Relaxed structures from a DFT study of SiF4 adsorbed on Si(100)-(2×1), with one Cl on each dimer atom

They can include metastable forms and reference structures, such as a clean host or a free molecule. Learned potentials proposed many of the starting structures, and made any amorphous part.

A slab (Cl8F4H16Si57), relaxed in r2SCAN+rVV10 with the first 32 atoms held:
85
Lattice="10.8715 0 0 0 10.8715 0 0 0 28" pbc="T T F"
H 0.805 0.805 5.004
H 6.24 0.804 5
H 1.913 1.913 5.004
H 7.35 1.914 5
H 3.523 3.523 5.004
H 8.958 3.522 5
H 4.63 4.63 5.004
H 10.068 4.632 5
H 0.804 6.24 5
H 6.241 6.241 5.004
H 7.348 7.348 5.004
H 1.914 7.35 5
H 3.522 8.958 5
H 8.959 8.959 5.004
H 4.632 10.068 5
H 10.066 10.066 5.004
Si 0 0 5.927
Si 5.436 0 5.927
Si 2.718 2.718 5.927
Si 8.154 2.718 5.927
Si 0 5.436 5.927
Si 5.436 5.436 5.927
Si 2.718 8.154 5.927
Si 8.154 8.154 5.927
Si 4.077 1.359 7.286
Si 9.513 1.359 7.286
Si 1.359 4.077 7.286
Si 6.795 4.077 7.286
Si 4.077 6.795 7.286
Si 9.513 6.795 7.286
Si 1.359 9.513 7.286
Si 6.795 9.513 7.286
Si 8.132 0.022 8.643
Si 5.457 2.697 8.643
Si 10.85 2.74 8.643
Si 8.176 5.414 8.642
Si 2.696 5.458 8.643
Si 0.022 8.132 8.643
Si 5.414 8.176 8.643
Si 2.74 10.85 8.642
Si 1.36 1.36 9.921
Si 4.076 4.077 9.922
Si 6.795 6.794 9.922
Si 9.513 9.512 9.922
Si 6.795 1.359 10.076
Si 9.513 4.078 10.077
Si 1.359 6.795 10.078
Si 4.076 9.513 10.077
Si 0.002 0 11.242
Si 2.718 2.718 11.245
Si 5.435 5.436 11.244
Si 8.155 8.152 11.244
Si 5.435 0 11.473
Si 8.153 2.719 11.472
Si 0 5.437 11.475
Si 2.718 8.154 11.475
Si 9.58 1.296 12.719
Si 4.011 1.425 12.726
Si 1.424 4.011 12.726
Si 6.728 4.142 12.723
Si 4.143 6.73 12.726
Si 9.447 6.861 12.728
Si 6.858 9.445 12.721
Si 1.293 9.579 12.726
Si 2.215 0.503 13.939
Si 0.504 2.213 13.939
Si 4.932 3.221 13.939
Si 3.221 4.933 13.938
Si 7.651 5.935 13.939
Si 5.941 7.649 13.94
Si 10.366 8.66 13.94
Si 8.656 10.371 13.925
Cl 2.713 0.007 15.873
Cl 8.143 0.03 15.852
Cl 0.007 2.705 15.875
Cl 5.424 2.725 15.875
Cl 2.723 5.433 15.872
Cl 8.152 5.42 15.865
Cl 5.44 8.161 15.87
Cl 10.859 8.178 15.88
F 8.168 7.964 17.949
F 6.692 9.934 18.631
F 9.226 10.083 18.901
Si 7.99 9.134 18.964
F 7.869 8.546 20.404

A slab (Cl8F4H16Si57), relaxed in r2SCAN+rVV10 with the first 32 atoms held:
85
Lattice="10.8715 0 0 0 10.8715 0 0 0 28" pbc="T T F"
H 0.805 0.805 5.004
H 6.24 0.804 5
H 1.913 1.913 5.004
H 7.35 1.914 5
H 3.523 3.523 5.004
H 8.958 3.522 5
H 4.63 4.63 5.004
H 10.068 4.632 5
H 0.804 6.24 5
H 6.241 6.241 5.004
H 7.348 7.348 5.004
H 1.914 7.35 5
H 3.522 8.958 5
H 8.959 8.959 5.004
H 4.632 10.068 5
H 10.066 10.066 5.004
Si 0 0 5.927
Si 5.436 0 5.927
Si 2.718 2.718 5.927
Si 8.154 2.718 5.927
Si 0 5.436 5.927
Si 5.436 5.436 5.927
Si 2.718 8.154 5.927
Si 8.154 8.154 5.927
Si 4.077 1.359 7.286
Si 9.513 1.359 7.286
Si 1.359 4.077 7.286
Si 6.795 4.077 7.286
Si 4.077 6.795 7.286
Si 9.513 6.795 7.286
Si 1.359 9.513 7.286
Si 6.795 9.513 7.286
Si 8.132 0.022 8.643
Si 5.458 2.696 8.643
Si 10.85 2.74 8.643
Si 8.176 5.414 8.642
Si 2.696 5.457 8.643
Si 0.021 8.133 8.643
Si 5.414 8.176 8.643
Si 2.74 10.85 8.642
Si 1.359 1.359 9.922
Si 4.077 4.077 9.922
Si 6.796 6.795 9.921
Si 9.512 9.513 9.923
Si 6.795 1.359 10.078
Si 9.512 4.077 10.077
Si 1.359 6.795 10.076
Si 4.077 9.514 10.077
Si -0.001 0.001 11.244
Si 2.719 2.717 11.243
Si 5.437 5.436 11.242
Si 8.153 8.154 11.245
Si 5.436 0.001 11.475
Si 8.154 2.718 11.475
Si 10.87 5.436 11.473
Si 2.717 8.155 11.472
Si 9.579 1.294 12.726
Si 4.011 1.425 12.727
Si 1.422 4.009 12.721
Si 6.728 4.143 12.725
Si 4.144 6.732 12.72
Si 9.447 6.861 12.725
Si 6.859 9.447 12.726
Si 1.292 9.578 12.723
Si 2.216 0.499 13.938
Si 0.506 2.213 13.94
Si 4.93 3.224 13.94
Si 3.219 4.935 13.925
Si 7.651 5.939 13.939
Si 5.94 7.649 13.94
Si 10.368 8.657 13.939
Si 8.657 10.368 13.938
Cl 0.006 2.722 15.872
Cl 5.423 2.741 15.88
Cl 8.15 5.443 15.873
Cl 2.706 5.463 15.852
Cl 5.443 8.139 15.876
Cl 10.86 8.162 15.876
Cl 2.72 10.856 15.864
Cl 8.161 10.868 15.873
F 2.675 2.516 17.958
F 1.436 4.614 18.718
F 3.986 4.531 18.822
Si 2.675 3.7 18.973
F 2.597 3.129 20.423

A slab (Cl8F4H16Si57), relaxed in r2SCAN+rVV10 with the first 32 atoms held:
85
Lattice="10.8715 0 0 0 10.8715 0 0 0 28" pbc="T T F"
H 0.805 0.805 5.004
H 6.24 0.804 5
H 1.913 1.913 5.004
H 7.35 1.914 5
H 3.523 3.523 5.004
H 8.958 3.522 5
H 4.63 4.63 5.004
H 10.068 4.632 5
H 0.804 6.24 5
H 6.241 6.241 5.004
H 7.348 7.348 5.004
H 1.914 7.35 5
H 3.522 8.958 5
H 8.959 8.959 5.004
H 4.632 10.068 5
H 10.066 10.066 5.004
Si 0 0 5.927
Si 5.436 0 5.927
Si 2.718 2.718 5.927
Si 8.154 2.718 5.927
Si 0 5.436 5.927
Si 5.436 5.436 5.927
Si 2.718 8.154 5.927
Si 8.154 8.154 5.927
Si 4.077 1.359 7.286
Si 9.513 1.359 7.286
Si 1.359 4.077 7.286
Si 6.795 4.077 7.286
Si 4.077 6.795 7.286
Si 9.513 6.795 7.286
Si 1.359 9.513 7.286
Si 6.795 9.513 7.286
Si 8.132 0.022 8.643
Si 5.458 2.696 8.643
Si 10.85 2.74 8.643
Si 8.176 5.415 8.642
Si 2.696 5.458 8.642
Si 0.022 8.132 8.643
Si 5.414 8.176 8.643
Si 2.74 10.85 8.643
Si 1.36 1.36 9.922
Si 4.078 4.077 9.921
Si 6.796 6.796 9.921
Si 9.512 9.513 9.922
Si 6.795 1.359 10.078
Si 9.512 4.077 10.077
Si 1.359 6.795 10.076
Si 4.077 9.514 10.077
Si 0 0.001 11.243
Si 2.72 2.718 11.243
Si 5.438 5.437 11.241
Si 8.154 8.155 11.244
Si 5.436 0.001 11.475
Si 8.153 2.719 11.474
Si -0.001 5.437 11.473
Si 2.717 8.155 11.472
Si 9.578 1.294 12.724
Si 4.011 1.426 12.727
Si 1.423 4.011 12.721
Si 6.729 4.144 12.724
Si 4.144 6.732 12.72
Si 9.447 6.861 12.725
Si 6.86 9.447 12.725
Si 1.293 9.579 12.723
Si 2.215 0.502 13.939
Si 0.504 2.215 13.937
Si 4.933 3.224 13.939
Si 3.221 4.935 13.927
Si 7.651 5.94 13.938
Si 5.94 7.65 13.938
Si 10.368 8.658 13.938
Si 8.657 10.369 13.937
Cl 0.003 2.729 15.866
Cl 5.434 2.737 15.874
Cl 8.15 5.445 15.873
Cl 2.717 5.47 15.856
Cl 5.443 8.145 15.873
Cl 10.862 8.162 15.874
Cl 2.714 10.867 15.868
Cl 8.161 10.869 15.871
F 2.821 2.611 17.956
F 1.07 4.362 18.587
Si 2.446 3.733 18.972
F 3.546 4.84 18.973
F 2.343 3.115 20.4

A slab (Cl8F4H16Si57), relaxed in r2SCAN+rVV10 with the first 32 atoms held:
85
Lattice="10.8715 0 0 0 10.8715 0 0 0 28" pbc="T T F"
H 0.805 0.805 5.004
H 6.24 0.804 5
H 1.913 1.913 5.004
H 7.35 1.914 5
H 3.523 3.523 5.004
H 8.958 3.522 5
H 4.63 4.63 5.004
H 10.068 4.632 5
H 0.804 6.24 5
H 6.241 6.241 5.004
H 7.348 7.348 5.004
H 1.914 7.35 5
H 3.522 8.958 5
H 8.959 8.959 5.004
H 4.632 10.068 5
H 10.066 10.066 5.004
Si 0 0 5.927
Si 5.436 0 5.927
Si 2.718 2.718 5.927
Si 8.154 2.718 5.927
Si 0 5.436 5.927
Si 5.436 5.436 5.927
Si 2.718 8.154 5.927
Si 8.154 8.154 5.927
Si 4.077 1.359 7.286
Si 9.513 1.359 7.286
Si 1.359 4.077 7.286
Si 6.795 4.077 7.286
Si 4.077 6.795 7.286
Si 9.513 6.795 7.286
Si 1.359 9.513 7.286
Si 6.795 9.513 7.286
Si 8.132 0.022 8.643
Si 5.458 2.696 8.643
Si 10.85 2.74 8.643
Si 8.176 5.414 8.643
Si 2.696 5.458 8.643
Si 0.022 8.132 8.643
Si 5.414 8.176 8.643
Si 2.74 10.85 8.643
Si 1.359 1.359 9.923
Si 4.077 4.077 9.922
Si 6.795 6.795 9.922
Si 9.513 9.513 9.922
Si 6.795 1.359 10.077
Si 9.513 4.077 10.077
Si 1.36 6.795 10.077
Si 4.077 9.513 10.077
Si 0.001 -0.001 11.245
Si 2.719 2.717 11.244
Si 5.437 5.436 11.243
Si 8.154 8.154 11.244
Si 5.436 0 11.475
Si 8.154 2.718 11.474
Si 0 5.437 11.473
Si 2.718 8.155 11.473
Si 9.578 1.293 12.725
Si 4.012 1.425 12.726
Si 1.424 4.012 12.723
Si 6.73 4.143 12.725
Si 4.144 6.73 12.722
Si 9.447 6.861 12.724
Si 6.861 9.447 12.726
Si 1.294 9.578 12.726
Si 2.214 0.504 13.94
Si 0.504 2.215 13.935
Si 4.933 3.222 13.939
Si 3.222 4.933 13.932
Si 7.651 5.939 13.938
Si 5.94 7.65 13.938
Si 10.369 8.655 13.939
Si 8.659 10.367 13.939
Cl 2.706 0.011 15.877
Cl 0.001 2.717 15.868
Cl 5.426 2.731 15.876
Cl 2.725 5.444 15.866
Cl 8.156 5.441 15.87
Cl -0.001 8.149 15.871
Cl 5.442 8.146 15.873
Cl 8.163 10.865 15.875
F 10.068 4.657 18.393
F 1.044 6.411 18.468
F 1.62 3.94 18.73
Si 0.562 5.042 19.041
F 0.382 5.167 20.585
